Relaxed surfaces of SbIn3Se3 (Pnma)

Miller indices refer to the conventional cell with roughly a = 39.3 Å, b = 4.1 Å, c = 4.8 Å. A slab's termination, or an adsorbate's site, needn't be the most stable one. Unless it was free, the lattice is the bulk crystal's, which may come from another functional.

A (301) slab (36 In, 12 Sb and 36 Se atoms), relaxed in r2SCAN+rVV10 with the first 44 atoms held:
84
Lattice="4.1389 0 0 0 41.8571 0 0 0 29.9389" pbc="T T F"
Se 1.035 7.1 11.586
In 3.104 36.619 11.555
Se 1.035 28.056 11.66
Se 3.104 33.985 11.762
In 1.035 21.682 12.124
Se 3.104 13.209 12.182
Se 1.035 19.057 12.31
Se 1.035 40.015 12.39
Se 3.104 10.027 13.059
Se 3.104 30.985 13.139
In 3.104 28.36 13.325
Se 1.035 36.833 13.267
Se 1.035 16.057 13.687
Se 3.104 21.986 13.789
Se 3.104 1.085 13.863
In 1.035 13.423 13.894
Sb 3.104 5.161 14.01
In 3.104 40.289 14.087
Sb 1.035 25.031 14.396
In 3.104 7.898 14.606
In 1.035 31.867 14.614
In 1.035 34.683 14.804
In 3.104 16.996 15.135
In 1.035 1.923 15.333
In 3.104 19.812 15.325
Sb 3.104 26.648 15.543
Sb 1.035 4.661 15.929
In 1.035 11.39 15.852
In 3.104 38.256 16.045
Se 1.035 8.737 16.076
Se 1.035 29.693 16.15
Se 3.104 35.622 16.252
In 1.035 23.319 16.614
Se 3.104 14.846 16.672
Se 1.035 20.694 16.8
Se 1.035 41.652 16.88
Se 3.104 11.664 17.549
Se 3.104 32.622 17.629
In 3.104 29.997 17.815
Se 1.035 38.469 17.757
Se 1.035 17.694 18.177
Se 3.104 23.623 18.279
Se 3.104 2.722 18.353
In 1.035 15.06 18.384
Se 1.035 26.045 6.999
Se 3.104 11.028 7.53
Se 1.035 37.595 7.792
In 3.104 26.425 8.448
Se 3.104 29.262 8.366
In 1.035 11.521 8.921
Se 1.035 14.316 8.885
Se 3.104 40.937 9.045
In 3.104 38.153 9.169
Sb 3.104 3.304 9.415
Sb 1.035 23.326 9.801
In 1.035 29.894 9.793
In 3.104 15.013 10.309
In 1.035 41.745 10.425
In 3.104 5.708 10.799
Sb 3.104 24.969 10.924
In 1.035 32.518 10.903
Sb 1.035 2.587 11.283
In 1.035 9.989 11.334
In 3.104 17.568 11.511
In 1.035 34.111 18.428
In 3.104 41.69 18.605
Sb 3.104 7.235 18.656
In 3.104 19.161 19.036
Sb 1.035 26.71 19.015
In 1.035 4.114 19.14
In 3.104 9.934 19.513
In 1.035 36.665 19.63
In 3.104 21.785 20.146
Sb 3.104 28.352 20.138
Sb 1.035 6.518 20.524
In 1.035 13.526 20.77
Se 1.035 10.742 20.893
In 3.104 40.158 21.018
Se 3.104 37.363 21.054
In 1.035 25.254 21.491
Se 1.035 22.417 21.573
Se 3.104 14.084 22.147
Se 1.035 40.651 22.409
Se 3.104 25.634 22.94

A (301) slab (36 In, 12 Sb and 36 Se atoms), relaxed in r2SCAN+rVV10 with the first 28 atoms held:
84
Lattice="4.1389 0 0 0 41.8571 0 0 0 27.1414" pbc="T T F"
Se 3.104 13.301 11.66
Se 3.104 34.259 11.741
In 3.104 31.634 11.926
Se 1.035 40.106 11.869
Se 1.035 19.331 12.288
Se 3.104 25.26 12.39
Se 3.104 4.359 12.464
In 1.035 16.697 12.495
Sb 3.104 8.435 12.611
In 3.104 1.706 12.688
Sb 1.035 28.305 12.997
In 3.104 11.172 13.207
In 1.035 35.141 13.215
In 1.035 37.957 13.406
In 3.104 20.27 13.736
In 1.035 5.197 13.934
In 3.104 23.086 13.926
Sb 3.104 29.922 14.144
Sb 1.035 7.935 14.53
In 1.035 14.664 14.453
In 3.104 41.53 14.646
Se 1.035 12.011 14.677
Se 1.035 32.967 14.751
Se 3.104 38.896 14.853
In 1.035 26.593 15.215
Se 3.104 18.12 15.273
Se 1.035 23.968 15.401
Se 1.035 3.069 15.481
Se 3.104 32.788 7.179
Se 1.035 17.964 7.731
Se 3.104 2.849 7.782
Sb 3.104 7.086 7.917
Se 3.104 12.249 7.949
Se 3.104 23.855 7.871
Se 1.035 38.983 8.131
Sb 1.035 26.124 8.29
In 3.104 30.401 8.352
In 1.035 33.834 8.592
In 3.104 9.784 8.82
In 1.035 15.56 8.906
In 3.104 0.527 9.08
In 3.104 19.028 9.096
In 1.035 3.837 9.195
In 1.035 36.618 9.206
In 3.104 21.855 9.424
Sb 3.104 27.886 9.497
In 1.035 12.724 9.77
Sb 1.035 6.57 9.852
In 3.104 39.63 9.95
Se 1.035 31.538 10.107
Se 1.035 10.107 10.465
Se 3.104 16.71 10.704
In 1.035 24.859 10.74
Se 3.104 37.133 10.805
Se 1.035 1.64 10.853
Se 1.035 22.295 11.104
Se 3.104 35.932 16.038
Se 3.104 14.729 16.289
Se 1.035 21.094 16.337
In 3.104 33.368 16.401
Se 1.035 41.517 16.437
Se 3.104 6.263 16.677
Se 3.104 26.689 17.034
In 1.035 18.597 17.191
Sb 3.104 9.8 17.29
In 3.104 3.645 17.371
Sb 1.035 30.341 17.644
In 1.035 36.372 17.718
In 3.104 12.533 17.946
In 3.104 21.609 17.936
In 1.035 39.199 18.045
In 1.035 15.843 18.062
In 3.104 0.809 18.236
In 1.035 6.586 18.321
In 3.104 24.393 18.549
In 1.035 27.826 18.789
Sb 3.104 32.102 18.851
Se 3.104 19.244 19.011
Se 1.035 4.121 19.192
Sb 1.035 9.283 19.225
Se 1.035 34.372 19.27
Se 1.035 13.521 19.36
Se 3.104 40.263 19.41
Se 1.035 25.439 19.963

A (011) slab (48 In, 16 Sb and 48 Se atoms), relaxed in r2SCAN+rVV10 with the first 40 atoms held:
112
Lattice="6.3222 0 0 0 39.3251 0 0 0 26.3584" pbc="T T F"
Se 2.201 28.414 10.979
Se 5.362 30.574 10.979
In 2.547 22.594 11.279
In 5.691 25.447 11.264
In 2.53 33.54 11.264
In 5.708 36.394 11.279
In 3.323 2.931 11.951
In 0.179 5.785 11.966
In 3.34 13.878 11.966
In 0.162 16.731 11.951
Se 3.669 8.751 12.251
Se 0.508 10.911 12.251
Se 0.707 3.216 12.423
Se 3.871 5.461 12.425
Se 0.709 14.202 12.425
Se 3.868 16.447 12.423
In 1.043 8.365 12.714
In 4.205 11.297 12.714
Sb 4.455 0.563 12.931
Sb 1.294 19.099 12.931
Sb 5.028 20.226 13.427
Sb 1.867 38.762 13.427
In 2.117 28.028 13.644
In 5.278 30.96 13.644
Se 2.454 22.878 13.936
Se 5.612 25.123 13.933
Se 2.451 33.864 13.933
Se 5.615 36.109 13.936
Se 5.813 28.414 14.108
Se 2.652 30.574 14.108
In 6.16 22.594 14.408
In 2.981 25.447 14.393
In 6.143 33.54 14.393
In 2.999 36.394 14.408
In 0.613 2.931 15.08
In 3.792 5.785 15.094
In 0.631 13.878 15.094
In 3.774 16.731 15.08
Se 0.96 8.751 15.38
Se 4.121 10.911 15.38
Sb 3.817 20.731 7.204
Sb 0.655 38.256 7.204
Se 1.854 22.736 7.579
Se 5.015 36.252 7.579
Se 5.23 28.441 7.917
Se 2.068 30.546 7.917
Se 5.148 25.175 7.953
Se 1.987 33.813 7.953
In 1.57 27.933 8.14
In 4.731 31.054 8.14
In 2.546 25.222 8.236
In 5.707 33.765 8.236
In 5.582 22.658 8.279
In 2.421 36.33 8.279
Se 0.263 8.654 8.997
Se 3.424 11.009 8.997
Se 3.65 3.235 9.29
Se 0.517 5.41 9.314
Se 3.678 14.252 9.314
Se 0.489 16.428 9.29
In 6.296 2.868 9.531
In 3.195 5.875 9.546
In 0.034 13.787 9.546
In 3.135 16.795 9.531
In 4.062 8.605 9.569
In 0.901 11.057 9.569
Sb 0.93 0.234 9.713
Sb 4.091 19.428 9.713
Sb 1.399 20.246 10.314
Sb 4.56 38.742 10.314
In 4.86 28.004 10.54
In 1.699 30.984 10.54
Se 5.208 22.815 10.984
Se 2.046 25.124 10.954
Se 5.207 33.863 10.954
Se 2.046 36.173 10.984
Se 4.275 3.153 15.375
Se 1.114 5.462 15.404
Se 4.275 14.201 15.404
Se 1.114 16.51 15.375
In 4.623 8.341 15.818
In 1.462 11.322 15.818
Sb 1.762 0.583 16.045
Sb 4.923 19.079 16.045
Sb 2.231 19.897 16.645
Sb 5.392 39.091 16.645
In 3.186 22.53 16.827
In 6.288 25.538 16.812
In 5.42 28.268 16.789
In 2.259 30.72 16.789
In 3.127 33.45 16.812
In 0.025 36.457 16.827
Se 2.643 25.073 17.045
Se 5.804 33.915 17.045
Se 5.832 22.897 17.068
Se 2.671 36.09 17.068
Se 2.897 28.316 17.362
Se 6.058 30.671 17.362
In 3.9 2.996 18.08
In 0.614 5.56 18.122
In 3.776 14.103 18.122
In 0.739 16.667 18.08
In 1.59 8.271 18.218
In 4.751 11.392 18.218
Se 4.334 5.512 18.406
Se 4.253 8.779 18.441
Se 1.092 10.884 18.441
Se 1.173 14.15 18.406
Se 1.307 3.073 18.78
Se 4.468 16.589 18.78
Sb 5.666 1.069 19.154
Sb 2.505 18.594 19.154

A (201) slab (36 In, 12 Sb and 36 Se atoms), relaxed in r2SCAN+rVV10 with the first 56 atoms held:
84
Lattice="4.1389 0 0 0 40.47 0 0 0 31.9715" pbc="T T F"
In 1.035 29.087 11.657
Se 3.104 11.943 11.814
Sb 3.104 23.797 12.001
In 3.104 37.515 12.068
Se 3.104 40.176 12.14
In 1.035 31.864 12.159
Se 3.104 8.682 12.332
Se 1.035 17.74 12.59
Sb 3.104 3.741 12.738
In 1.035 20.369 12.696
Se 1.035 26.755 12.943
In 1.035 11.965 13.539
In 3.104 6.396 13.634
Se 1.035 14.606 13.626
In 1.035 0.377 13.694
Se 3.104 32.637 13.702
In 3.104 35.278 13.789
Se 3.104 20.487 14.385
Sb 1.035 3.031 14.589
In 3.104 26.873 14.631
Se 3.104 29.502 14.738
Se 1.035 38.56 14.995
Se 1.035 7.066 15.188
In 3.104 15.378 15.169
In 1.035 9.727 15.26
Sb 1.035 23.445 15.326
Se 1.035 35.3 15.514
In 3.104 18.156 15.67
In 1.035 30.215 16.301
Se 3.104 13.072 16.458
Sb 3.104 24.926 16.645
In 3.104 38.644 16.712
Se 3.104 0.835 16.784
In 1.035 32.993 16.803
Se 3.104 9.811 16.976
Se 1.035 18.869 17.234
In 1.035 21.498 17.34
Sb 3.104 4.87 17.382
Se 1.035 27.884 17.586
In 1.035 13.094 18.183
In 1.035 1.506 18.338
In 3.104 7.524 18.278
Se 1.035 15.734 18.27
Se 3.104 33.765 18.346
In 3.104 36.406 18.432
Se 3.104 21.616 19.029
Sb 1.035 4.16 19.233
In 3.104 28.002 19.275
Se 3.104 30.631 19.382
Se 1.035 39.689 19.639
Se 1.035 8.195 19.832
In 3.104 16.507 19.812
In 1.035 10.856 19.904
Sb 1.035 24.574 19.97
Se 1.035 36.428 20.158
In 3.104 19.284 20.314
Se 3.104 10.409 6.936
Se 3.104 39.165 7.312
Sb 3.104 2.176 8.109
In 1.035 10.617 8.4
Se 1.035 25.512 8.388
Se 1.035 13.435 8.65
In 1.035 39.341 8.821
In 3.104 4.624 9.551
In 3.104 25.77 9.868
Sb 1.035 1.497 9.969
In 3.104 13.927 10.136
Se 3.104 28.54 10.144
Se 1.035 6.08 10.332
Se 1.035 37.169 10.463
In 1.035 8.828 10.602
Sb 1.035 22.352 10.647
In 3.104 16.335 11.62
In 1.035 32.005 20.291
In 3.104 38.871 21.176
Se 3.104 11.579 21.268
Sb 3.104 26.009 21.341
Se 1.035 19.845 21.831
In 1.035 34.364 21.79
In 1.035 22.606 22.109
Se 3.104 34.798 23.333
Se 3.104 22.935 23.579
In 3.104 37.505 23.69
Se 1.035 38.065 25.039

A (111) slab (48 In, 16 Sb and 48 Se atoms), relaxed in r2SCAN+rVV10 with the first 52 atoms held:
112
Lattice="6.3222 0 0 2.7096 39.4493 0 0 0 26.2312" pbc="T T F"
In 2.889 5.243 10.805
Se 1.551 22.374 11.006
Se 3.416 2.645 11.057
In 7.536 27.531 11.124
Se 6.58 4.883 11.238
Se 4.709 24.612 11.182
Se 6.379 8.177 11.325
In 6.05 13.31 11.447
In 4.375 30.453 11.356
Sb 3.552 39.41 11.353
Se 3.218 10.33 11.496
In 5.257 22.053 11.454
Se 4.91 27.879 11.616
In 2.871 16.156 11.659
In 2.078 24.899 11.665
In 3.753 7.756 11.756
Se 8.071 30.031 11.788
Sb 7.286 38.248 11.759
Se 3.419 13.597 11.931
Se 7.87 33.326 11.875
In 6.914 10.678 11.989
Se 6.578 15.835 12.107
Se 4.712 35.563 12.055
In 5.24 32.966 12.307
In 8.418 35.809 12.548
Sb 4.003 18.438 12.823
Sb 1.415 19.522 13.408
In 3.323 2.151 13.683
In 6.501 4.994 13.924
Se 5.163 22.126 14.125
Se 0.707 2.397 14.176
In 4.827 27.282 14.242
Se 1.999 24.364 14.3
Se 3.871 4.635 14.356
Se 3.669 7.929 14.444
In 7.988 30.205 14.475
Sb 7.164 39.162 14.472
Se 6.83 10.082 14.615
In 3.34 13.062 14.566
In 2.547 21.805 14.573
Se 2.201 27.631 14.735
In 6.484 15.907 14.777
In 5.691 24.651 14.784
In 1.043 7.507 14.875
Se 5.362 29.783 14.906
Sb 4.576 38 14.878
Se 7.032 13.348 15.05
Se 5.161 33.078 14.994
In 4.205 10.43 15.108
Se 3.868 15.586 15.225
Se 8.324 35.315 15.174
In 2.53 32.718 15.426
Sb 6.303 20.542 7.188
Se 4.444 22.495 7.671
Se 6.421 2.984 7.898
Se 2.966 8.369 8.016
Se 7.757 24.905 8.021
In 2.74 2.492 8.134
Sb 6.498 39.406 8.074
Se 3.254 5.083 8.153
Se 6.159 10.7 8.312
In 1.823 22.403 8.301
In 5.897 5.534 8.423
In 5.192 24.969 8.498
In 6.774 8.226 8.632
Se 7.864 28.174 8.551
Sb 3.921 38.42 8.645
In 4.194 27.652 8.726
Se 4.704 30.232 8.699
Se 7.575 35.912 8.744
In 3.635 10.664 8.845
Se 6.36 13.908 8.833
Se 4.493 33.477 8.782
In 7.37 30.795 8.941
In 2.725 13.393 8.994
Se 3.161 16.069 8.99
In 5.803 16.413 9.24
In 8.277 33.512 9.2
In 5.049 35.927 9.38
Sb 6.725 19.042 9.598
Sb 4.057 19.806 10.316
In 6.009 2.33 10.465
In 5.732 35.63 15.766
Sb 1.361 18.154 15.916
Sb 5.016 18.919 16.633
In 0.37 2.033 16.851
In 3.463 4.449 17.032
In 5.938 21.547 16.991
Se 2.257 21.892 17.241
In 2.694 24.568 17.237
In 4.371 7.165 17.291
Se 0.925 4.484 17.449
Se 5.381 24.052 17.399
In 8.106 27.296 17.386
Se 4.166 2.048 17.488
Se 0.714 7.729 17.532
In 1.224 10.309 17.505
In 4.966 29.735 17.599
Sb 4.207 38.99 17.586
Se 3.877 9.786 17.68
In 6.549 12.991 17.733
In 5.843 32.426 17.809
In 3.595 15.558 17.93
Se 5.582 27.26 17.919
Se 8.487 32.877 18.079
In 2.678 35.469 18.097
Se 3.984 13.056 18.21
Se 2.453 29.592 18.215
Sb 7.952 38.004 18.157
Se 5.32 34.976 18.333
Se 7.296 15.466 18.56
Sb 5.438 17.419 19.043

A (111) slab (48 In, 16 Sb and 48 Se atoms), relaxed in r2SCAN+rVV10 with the first 52 atoms held:
112
Lattice="6.3222 0 0 2.7096 39.4493 0 0 0 26.2312" pbc="T T F"
In 2.889 5.243 10.805
Se 1.551 22.374 11.006
Se 3.416 2.645 11.057
In 7.536 27.531 11.124
Se 6.58 4.883 11.238
Se 4.709 24.612 11.182
Se 6.379 8.177 11.325
In 6.05 13.31 11.447
In 4.375 30.453 11.356
Sb 3.552 39.41 11.353
Se 3.218 10.33 11.496
In 5.257 22.053 11.454
Se 4.91 27.879 11.616
In 2.871 16.156 11.659
In 2.078 24.899 11.665
In 3.753 7.756 11.756
Se 8.071 30.031 11.788
Sb 7.286 38.248 11.759
Se 3.419 13.597 11.931
Se 7.87 33.326 11.875
In 6.914 10.678 11.989
Se 6.578 15.835 12.107
Se 4.712 35.563 12.055
In 5.24 32.966 12.307
In 8.418 35.809 12.548
Sb 4.003 18.438 12.823
Sb 1.415 19.522 13.408
In 3.323 2.151 13.683
In 6.501 4.994 13.924
Se 5.163 22.126 14.125
Se 0.707 2.397 14.176
In 4.827 27.282 14.242
Se 1.999 24.364 14.3
Se 3.871 4.635 14.356
Se 3.669 7.929 14.444
In 7.988 30.205 14.475
Sb 7.164 39.162 14.472
Se 6.83 10.082 14.615
In 3.34 13.062 14.566
In 2.547 21.805 14.573
Se 2.201 27.631 14.735
In 6.484 15.907 14.777
In 5.691 24.651 14.784
In 1.043 7.507 14.875
Se 5.362 29.783 14.906
Sb 4.576 38 14.878
Se 7.032 13.348 15.05
Se 5.161 33.078 14.994
In 4.205 10.43 15.108
Se 3.868 15.586 15.225
Se 8.324 35.315 15.174
In 2.53 32.718 15.426
Sb 6.348 20.538 7.19
Se 4.432 22.508 7.65
Se 6.417 2.959 7.925
Sb 6.373 39.337 7.851
Se 2.963 8.351 8.034
Se 7.734 24.921 8.051
In 2.749 2.458 8.168
Se 3.246 5.053 8.155
Se 6.151 10.687 8.299
In 1.83 22.416 8.302
In 5.893 5.518 8.411
In 5.174 24.948 8.502
In 6.767 8.216 8.632
Se 7.861 28.175 8.55
In 4.185 27.632 8.723
Se 4.699 30.215 8.699
Sb 3.831 38.406 8.655
In 3.628 10.659 8.841
Se 6.369 13.905 8.835
Se 4.448 33.471 8.766
Se 7.527 35.916 8.768
In 7.357 30.784 8.944
In 2.73 13.389 8.997
Se 3.174 16.06 8.99
In 5.817 16.418 9.238
In 8.234 33.506 9.188
In 4.994 35.916 9.369
Sb 6.746 19.047 9.597
Sb 4.07 19.802 10.31
In 6.028 2.348 10.5
In 5.713 35.613 15.731
Sb 1.349 18.158 15.921
Sb 4.995 18.914 16.634
In 0.425 2.045 16.862
In 3.507 4.454 17.043
In 5.923 21.543 16.993
Se 2.244 21.901 17.241
In 2.689 24.572 17.234
In 4.384 7.176 17.287
Se 5.372 24.055 17.396
In 8.112 27.301 17.39
Se 4.214 2.044 17.463
Se 0.97 4.49 17.465
Se 0.72 7.745 17.532
In 1.233 10.329 17.508
In 4.974 29.745 17.6
Sb 4.297 39.004 17.576
Se 3.88 9.785 17.681
In 6.567 13.013 17.729
In 5.848 32.443 17.821
In 3.589 15.544 17.93
Se 5.59 27.274 17.932
Se 8.494 32.907 18.077
In 2.67 35.503 18.063
Se 4.007 13.04 18.18
Se 2.455 29.61 18.197
Se 5.324 35.002 18.306
Sb 8.078 38.073 18.38
Se 7.309 15.452 18.581
Sb 5.393 17.422 19.041

A (100) slab (12 In, 4 Sb and 12 Se atoms), relaxed in r2SCAN+rVV10:
28
Lattice="4.1389 0 0 0 4.7791 0 0 0 51.5055" pbc="T T F"
Se 3.104 1.778 6.627
In 1.035 0.84 7.815
In 1.035 4.155 10.189
Se 3.104 2.45 10.426
Se 1.035 0.049 12.749
In 3.104 1.73 12.971
Sb 3.104 3.203 15.36
Sb 1.035 1.565 16.477
In 1.035 3.058 18.85
Se 3.104 4.725 19.139
Se 1.035 2.328 21.38
In 3.104 0.642 21.708
In 3.104 4.276 24.287
Se 1.035 2.594 24.673
Se 3.104 0.204 26.832
In 1.035 1.886 27.218
In 1.035 3.031 29.798
Se 3.104 4.718 30.126
Se 1.035 2.335 32.366
In 3.104 0.668 32.655
Sb 3.104 3.954 35.028
Sb 1.035 0.813 36.146
In 1.035 4.119 38.534
Se 3.104 2.439 38.756
Se 1.035 0.061 41.08
In 3.104 1.765 41.316
In 3.104 3.23 43.69
Se 1.035 4.168 44.878

A (211) slab (48 In, 16 Sb and 48 Se atoms), relaxed in r2SCAN+rVV10 with the first 43 atoms held:
112
Lattice="6.3222 0 0 -0.903 39.8198 0 0 0 27.6818" pbc="T T F"
Se 1.161 3.299 11.689
Sb 4.576 37.012 11.733
Se 2.002 34.313 11.818
Sb 5.028 18.215 11.91
In 2.53 31.704 11.865
Se 0.96 6.576 12.034
In -0.614 34.519 12.328
In 4.656 6.122 12.431
Se 4.121 8.709 12.374
In 0.631 11.684 12.558
Se 2.454 20.754 12.828
In 1.495 9.017 12.892
In 3.774 14.504 12.992
Se 4.322 11.931 13.063
In -0.163 20.399 13.25
Se 5.612 22.972 13.179
In 2.117 25.886 13.35
Se 1.158 14.149 13.413
In 2.981 23.22 13.683
In 5.278 28.781 13.81
In 4.226 0.384 13.913
Se -0.509 26.194 13.868
Se 2.652 28.327 14.207
Sb 4.906 16.688 14.332
Se 1.61 0.591 14.424
In 1.082 3.2 14.376
Sb 4.455 37.711 14.509
Se 2.451 31.604 14.552
Se 4.774 2.807 14.779
Sb 1.867 36.52 14.822
Se -0.708 33.821 14.907
Sb 2.318 17.723 14.999
In -0.18 31.212 14.955
Se 4.572 6.085 15.124
In 2.999 34.028 15.418
In 1.946 5.63 15.521
Se 1.411 8.217 15.464
In 4.243 11.192 15.648
Se -0.256 20.263 15.918
In 5.108 8.526 15.982
In 1.065 14.012 16.082
Se 1.612 11.44 16.153
Se 2.902 22.48 16.269
In 1.856 26.365 7.61
Se 5.195 27.146 7.712
Sb 3.627 38.327 7.866
Se 1.969 29.179 8.107
Se 1.046 1.589 8.288
In 4.562 29.633 8.394
Se 1.701 32.429 8.415
In 3.708 1.075 8.481
Se 4.181 3.678 8.624
Sb 1.121 37.356 8.677
Se 3.886 6.975 8.806
Se 4.837 34.814 8.753
In 0.505 4.113 8.92
Sb 0.794 19.325 8.863
In 5.471 32.297 8.888
Se 0.74 9.29 9.204
In 2.27 34.783 9.153
In 1.355 6.802 9.343
Se 5.308 21.159 9.51
In 4.537 9.243 9.743
Se 0.955 12.468 10.007
Se 2.283 23.49 9.982
In 3.634 11.939 10.122
In 4.905 26.247 10.141
In 2.687 20.996 10.169
Se 4.082 14.582 10.304
In 0.396 14.957 10.571
In -0.256 23.666 10.607
In 1.707 29.269 10.705
In 0.706 0.779 10.831
Se 2.299 26.654 10.808
Sb 1.346 17.551 11.116
Se 5.414 28.721 11.108
Se 4.371 1.106 11.312
In 3.813 3.717 11.283
Sb 0.892 38.086 11.449
Se 5.186 32.052 11.651
Se 4.732 13.711 16.35
In 3.455 19.918 16.367
In 5.546 25.593 16.481
In 0.229 22.922 16.816
In 2.311 28.059 16.871
In 1.353 0.066 17.09
Se 3.023 25.618 17.161
In 3.138 30.762 17.346
In 4.434 2.437 17.447
Sb 2.288 16.167 17.386
Se -0.201 27.911 17.423
Se -0.517 31.24 17.633
Sb 1.638 37.346 17.574
Se 5.16 0.021 17.742
In -0.012 33.8 17.73
Se 1.896 2.462 17.86
In 5.263 5.144 17.9
Se 2.639 33.336 17.972
Sb -0.347 16.945 18.135
Se 1.595 5.711 18.201
In 2.11 8.279 18.354
Sb -0.824 36.347 18.447
Se 4.744 7.717 18.505
In 1.038 10.913 18.732
In 0.645 19.55 18.699
In 4.409 13.496 19.012
Se 3.238 19.578 18.959
Se 4.805 10.957 19.135
Se -0.009 21.948 19.305
In 3.288 22.602 19.433
Se 1.85 13.226 19.915
Sb -0.016 15.114 20.365

A (211) slab (48 In, 16 Sb and 48 Se atoms), relaxed in r2SCAN+rVV10 with the first 43 atoms held:
112
Lattice="6.3222 0 0 -0.903 39.8198 0 0 0 27.6818" pbc="T T F"
Se 1.161 3.299 11.689
Sb 4.576 37.012 11.733
Se 2.002 34.313 11.818
Sb 5.028 18.215 11.91
In 2.53 31.704 11.865
Se 0.96 6.576 12.034
In -0.614 34.519 12.328
In 4.656 6.122 12.431
Se 4.121 8.709 12.374
In 0.631 11.684 12.558
Se 2.454 20.754 12.828
In 1.495 9.017 12.892
In 3.774 14.504 12.992
Se 4.322 11.931 13.063
In -0.163 20.399 13.25
Se 5.612 22.972 13.179
In 2.117 25.886 13.35
Se 1.158 14.149 13.413
In 2.981 23.22 13.683
In 5.278 28.781 13.81
In 4.226 0.384 13.913
Se -0.509 26.194 13.868
Se 2.652 28.327 14.207
Sb 4.906 16.688 14.332
Se 1.61 0.591 14.424
In 1.082 3.2 14.376
Sb 4.455 37.711 14.509
Se 2.451 31.604 14.552
Se 4.774 2.807 14.779
Sb 1.867 36.52 14.822
Se -0.708 33.821 14.907
Sb 2.318 17.723 14.999
In -0.18 31.212 14.955
Se 4.572 6.085 15.124
In 2.999 34.028 15.418
In 1.946 5.63 15.521
Se 1.411 8.217 15.464
In 4.243 11.192 15.648
Se -0.256 20.263 15.918
In 5.108 8.526 15.982
In 1.065 14.012 16.082
Se 1.612 11.44 16.153
Se 2.902 22.48 16.269
In 1.819 26.415 7.676
Se 5.183 27.119 7.71
Sb 3.628 38.337 7.869
Se 1.978 29.2 8.104
Se 1.042 1.591 8.285
In 4.584 29.629 8.394
Se 1.707 32.431 8.411
In 3.702 1.081 8.489
Se 4.179 3.68 8.621
Se 4.842 34.812 8.738
Sb 1.123 37.351 8.674
Se 3.883 6.977 8.804
In 0.502 4.116 8.921
Sb 0.796 19.324 8.863
In 5.479 32.302 8.891
Se 0.737 9.291 9.2
In 2.277 34.786 9.158
In 1.353 6.805 9.345
Se 5.302 21.162 9.492
In 4.534 9.244 9.745
Se 0.957 12.469 10.005
Se 2.274 23.49 9.968
In 3.635 11.94 10.125
In 2.687 20.996 10.172
In 4.903 26.228 10.156
Se 4.084 14.584 10.305
In 0.397 14.954 10.576
In -0.26 23.648 10.608
In 1.708 29.272 10.711
In 0.7 0.784 10.826
Se 2.296 26.657 10.802
Sb 1.345 17.55 11.116
Se 5.415 28.712 11.099
Se 4.369 1.109 11.311
In 3.811 3.72 11.283
Sb 0.893 38.096 11.443
Se 5.186 32.05 11.646
Se 4.734 13.712 16.352
In 3.455 19.916 16.369
In 5.553 25.585 16.483
In 0.231 22.915 16.82
In 2.316 28.058 16.875
In 1.345 0.066 17.088
Se 3.026 25.616 17.15
In 3.14 30.761 17.345
In 4.427 2.439 17.448
Sb 2.286 16.168 17.386
Se -0.198 27.909 17.416
Se -0.517 31.234 17.631
Sb 1.628 37.347 17.574
Se 5.148 0.018 17.73
In -0.011 33.795 17.733
Se 1.889 2.458 17.863
In 5.266 5.143 17.9
Se 2.639 33.331 17.972
Sb -0.351 16.95 18.137
Se 1.597 5.703 18.198
In 2.108 8.275 18.358
Sb 5.48 36.341 18.426
Se 4.747 7.713 18.505
In 1.047 10.916 18.742
In 0.648 19.548 18.707
In 4.414 13.498 19.02
Se 3.242 19.585 18.961
Se 4.808 10.958 19.13
Se -0.003 21.95 19.309
In 3.293 22.6 19.441
Se 1.85 13.239 19.903
Sb -0.019 15.13 20.37
